Relaxed surfaces of Ti2ZnN (P63/mmc)

Miller indices refer to the conventional cell with roughly a = 3.0 Å, c = 13.4 Å. A slab's termination, or an adsorbate's site, needn't be the most stable one. Unless it was free, the lattice is the bulk crystal's, which may come from another functional.

A (0001) slab with H added as an adsorbate (HN8Ti16Zn8), relaxed in RPBE with the first 16 atoms held:
33
Lattice="6.0899 0 0 -3.0449 5.274 0 0 0 25.9717" pbc="T T F"
Zn 1.522 0.879 6.154
Zn 4.567 0.879 6.154
Zn 0 3.516 6.154
Zn 3.045 3.516 6.154
Ti 0 1.758 8.334
Ti 3.045 1.758 8.334
Ti -1.522 4.395 8.334
Ti 1.522 4.395 8.334
N 0 0 9.482
N 3.045 0 9.482
N -1.522 2.637 9.482
N 1.522 2.637 9.482
Ti 1.522 0.879 10.609
Ti 4.567 0.879 10.609
Ti 0 3.516 10.609
Ti 3.045 3.516 10.609
Zn -0.004 1.76 12.874
Zn 3.049 1.76 12.874
Zn -1.522 4.391 12.874
Zn 1.522 4.395 12.872
Ti 1.522 0.879 15.132
Ti 4.567 0.885 15.145
Ti -0.005 3.513 15.145
Ti 3.05 3.513 15.145
N -1.522 2.637 16.259
N 1.522 2.639 16.261
N 0.002 5.273 16.261
N 3.043 5.273 16.261
Ti 0.008 1.753 17.396
Ti 3.037 1.753 17.396
Ti -1.522 4.405 17.396
Ti 1.522 4.395 17.396
H 1.522 0.879 18.385

A (0001) slab with H added as an adsorbate (HN8Ti16Zn8), relaxed in RPBE with the first 16 atoms held:
33
Lattice="6.0899 0 0 -3.0449 5.274 0 0 0 25.9717" pbc="T T F"
Zn 1.522 0.879 6.154
Zn 4.567 0.879 6.154
Zn 0 3.516 6.154
Zn 3.045 3.516 6.154
Ti 0 1.758 8.334
Ti 3.045 1.758 8.334
Ti -1.522 4.395 8.334
Ti 1.522 4.395 8.334
N 0 0 9.482
N 3.045 0 9.482
N -1.522 2.637 9.482
N 1.522 2.637 9.482
Ti 1.522 0.879 10.609
Ti 4.567 0.879 10.609
Ti 0 3.516 10.609
Ti 3.045 3.516 10.609
Zn 0 1.767 12.877
Zn 3.045 1.758 12.863
Zn -1.515 4.391 12.877
Zn 1.515 4.391 12.877
Ti 1.539 0.888 15.138
Ti 4.551 0.888 15.138
Ti 3.045 3.497 15.138
Ti 0 3.516 15.156
N 0 0 16.183
N -1.518 2.639 16.284
N 1.518 2.639 16.284
N 0 5.269 16.284
Ti 0 1.717 17.413
Ti 3.045 1.758 17.401
Ti -1.558 4.416 17.413
Ti 1.558 4.416 17.413
H 0 0 18.554

A (0001) slab with N added as an adsorbate (N9Ti16Zn8), relaxed in RPBE with the first 16 atoms held:
33
Lattice="6.0899 0 0 -3.0449 5.274 0 0 0 25.9717" pbc="T T F"
Zn 1.522 0.879 6.154
Zn 4.567 0.879 6.154
Zn 0 3.516 6.154
Zn 3.045 3.516 6.154
Ti 0 1.758 8.334
Ti 3.045 1.758 8.334
Ti -1.522 4.395 8.334
Ti 1.522 4.395 8.334
N 0 0 9.482
N 3.045 0 9.482
N -1.522 2.637 9.482
N 1.522 2.637 9.482
Ti 1.522 0.879 10.609
Ti 4.567 0.879 10.609
Ti 0 3.516 10.609
Ti 3.045 3.516 10.609
Zn -0.014 1.766 12.876
Zn 3.059 1.766 12.876
Zn -1.522 4.379 12.876
Zn 1.522 4.395 12.878
Ti 1.522 0.879 15.101
Ti 4.567 0.901 15.16
Ti -0.019 3.505 15.16
Ti 3.064 3.505 15.16
N 0.016 0.009 16.246
N 3.029 0.009 16.246
N 1.522 2.619 16.246
N -1.522 2.637 16.308
Ti 1.522 4.395 17.321
Ti 0.094 1.704 17.517
Ti 2.951 1.704 17.517
Ti -1.522 4.504 17.517
N 1.522 0.879 18.559

A (0001) slab with N added as an adsorbate (N9Ti16Zn8), relaxed in RPBE with the first 16 atoms held:
33
Lattice="6.0899 0 0 -3.0449 5.274 0 0 0 25.9717" pbc="T T F"
Zn 1.522 0.879 6.154
Zn 4.567 0.879 6.154
Zn 0 3.516 6.154
Zn 3.045 3.516 6.154
Ti 0 1.758 8.334
Ti 3.045 1.758 8.334
Ti -1.522 4.395 8.334
Ti 1.522 4.395 8.334
N 0 0 9.482
N 3.045 0 9.482
N -1.522 2.637 9.482
N 1.522 2.637 9.482
Ti 1.522 0.879 10.609
Ti 4.567 0.879 10.609
Ti 0 3.516 10.609
Ti 3.045 3.516 10.609
Zn 3.045 1.758 12.85
Zn 0 1.779 12.882
Zn -1.505 4.385 12.882
Zn 1.505 4.385 12.882
Ti 1.546 0.892 15.127
Ti 4.544 0.892 15.127
Ti 3.045 3.489 15.127
Ti 0 3.516 15.256
N 0 0 16.074
N 3.045 0.013 16.3
N 1.533 2.631 16.3
N 4.557 2.631 16.3
Ti 3.045 1.758 17.366
Ti 0 1.656 17.504
Ti -1.611 4.446 17.504
Ti 1.611 4.446 17.504
N 0 0 18.556

A (0001) slab with H added as an adsorbate (HN8Ti16Zn8), relaxed in r2SCAN with the first 16 atoms held:
33
Lattice="6.0097 0 0 -3.0049 5.2046 0 0 0 25.8022" pbc="T T F"
Zn 0 1.735 6.162
Zn 3.005 1.735 6.162
Zn -1.502 4.337 6.162
Zn 1.502 4.337 6.162
Ti 1.502 0.867 8.276
Ti 4.507 0.867 8.276
Ti 0 3.47 8.276
Ti 3.005 3.47 8.276
N 0 0 9.426
N 3.005 0 9.426
N -1.502 2.602 9.426
N 1.502 2.602 9.426
Ti 0 1.735 10.551
Ti 3.005 1.735 10.551
Ti -1.502 4.337 10.551
Ti 1.502 4.337 10.551
Zn 1.504 0.866 12.762
Zn 4.505 0.866 12.762
Zn 0 3.472 12.762
Zn 3.005 3.47 12.759
Ti 0 1.735 14.969
Ti 3.005 1.73 14.978
Ti -1.498 4.339 14.978
Ti 1.498 4.339 14.978
N 3.005 0 16.086
N 1.504 2.603 16.094
N 4.506 2.603 16.094
N 3.005 5.203 16.094
Ti 1.5 0.869 17.228
Ti 4.51 0.869 17.228
Ti 0 3.467 17.228
Ti 3.005 3.47 17.228
H 0 1.735 18.192

A (0001) slab with H added as an adsorbate (HN8Ti16Zn8), relaxed in r2SCAN with the first 16 atoms held:
33
Lattice="6.0097 0 0 -3.0049 5.2046 0 0 0 25.8022" pbc="T T F"
Zn 0 1.735 6.162
Zn 3.005 1.735 6.162
Zn -1.502 4.337 6.162
Zn 1.502 4.337 6.162
Ti 1.502 0.867 8.276
Ti 4.507 0.867 8.276
Ti 0 3.47 8.276
Ti 3.005 3.47 8.276
N 0 0 9.426
N 3.005 0 9.426
N -1.502 2.602 9.426
N 1.502 2.602 9.426
Ti 0 1.735 10.551
Ti 3.005 1.735 10.551
Ti -1.502 4.337 10.551
Ti 1.502 4.337 10.551
Zn 1.511 0.873 12.764
Zn 4.498 0.873 12.764
Zn 0 3.47 12.751
Zn 3.005 3.459 12.764
Ti 3.005 1.735 14.989
Ti 0 1.752 14.971
Ti -1.488 4.329 14.971
Ti 1.488 4.329 14.971
N 0 0 16.014
N 3.005 0.004 16.113
N 1.506 2.6 16.113
N 4.504 2.6 16.113
Ti 1.47 0.848 17.243
Ti 4.54 0.848 17.243
Ti 0 3.47 17.232
Ti 3.005 3.508 17.243
H 0 0 18.362

A (0001) slab with N added as an adsorbate (N9Ti16Zn8), relaxed in r2SCAN with the first 16 atoms held:
33
Lattice="6.0097 0 0 -3.0049 5.2046 0 0 0 25.8022" pbc="T T F"
Zn 0 1.735 6.162
Zn 3.005 1.735 6.162
Zn -1.502 4.337 6.162
Zn 1.502 4.337 6.162
Ti 1.502 0.867 8.276
Ti 4.507 0.867 8.276
Ti 0 3.47 8.276
Ti 3.005 3.47 8.276
N 0 0 9.426
N 3.005 0 9.426
N -1.502 2.602 9.426
N 1.502 2.602 9.426
Ti 0 1.735 10.551
Ti 3.005 1.735 10.551
Ti -1.502 4.337 10.551
Ti 1.502 4.337 10.551
Zn 1.502 0.886 12.762
Zn 4.506 0.867 12.766
Zn 0.016 3.46 12.762
Zn 2.988 3.46 12.762
Ti -1.502 4.337 14.936
Ti 0.017 1.744 14.992
Ti 2.988 1.745 14.992
Ti 1.502 4.318 14.992
N -1.502 2.62 16.078
N 1.502 2.602 16.13
N -2.989 5.195 16.078
N -0.016 5.195 16.078
Ti 4.507 0.867 17.152
Ti 1.503 0.774 17.346
Ti -0.081 3.517 17.346
Ti 3.086 3.517 17.346
N -1.503 4.337 18.361

A (0001) slab with N added as an adsorbate (N9Ti16Zn8), relaxed in r2SCAN with the first 16 atoms held:
33
Lattice="6.0097 0 0 -3.0049 5.2046 0 0 0 25.8022" pbc="T T F"
Zn 0 1.735 6.162
Zn 3.005 1.735 6.162
Zn -1.502 4.337 6.162
Zn 1.502 4.337 6.162
Ti 1.502 0.867 8.276
Ti 4.507 0.867 8.276
Ti 0 3.47 8.276
Ti 3.005 3.47 8.276
N 0 0 9.426
N 3.005 0 9.426
N -1.502 2.602 9.426
N 1.502 2.602 9.426
Ti 0 1.735 10.551
Ti 3.005 1.735 10.551
Ti -1.502 4.337 10.551
Ti 1.502 4.337 10.551
Zn 0 3.47 12.735
Zn 1.525 0.88 12.768
Zn 4.485 0.88 12.768
Zn 3.005 3.444 12.768
Ti 0 1.757 14.956
Ti -1.483 4.326 14.956
Ti 1.483 4.326 14.956
Ti 3.005 1.735 15.089
N 0 0 15.909
N -1.49 2.61 16.122
N 1.49 2.61 16.122
N 0 5.19 16.122
Ti 0 3.47 17.188
Ti 1.422 0.821 17.332
Ti 4.588 0.821 17.332
Ti 3.005 3.563 17.332
N 0 0 18.366
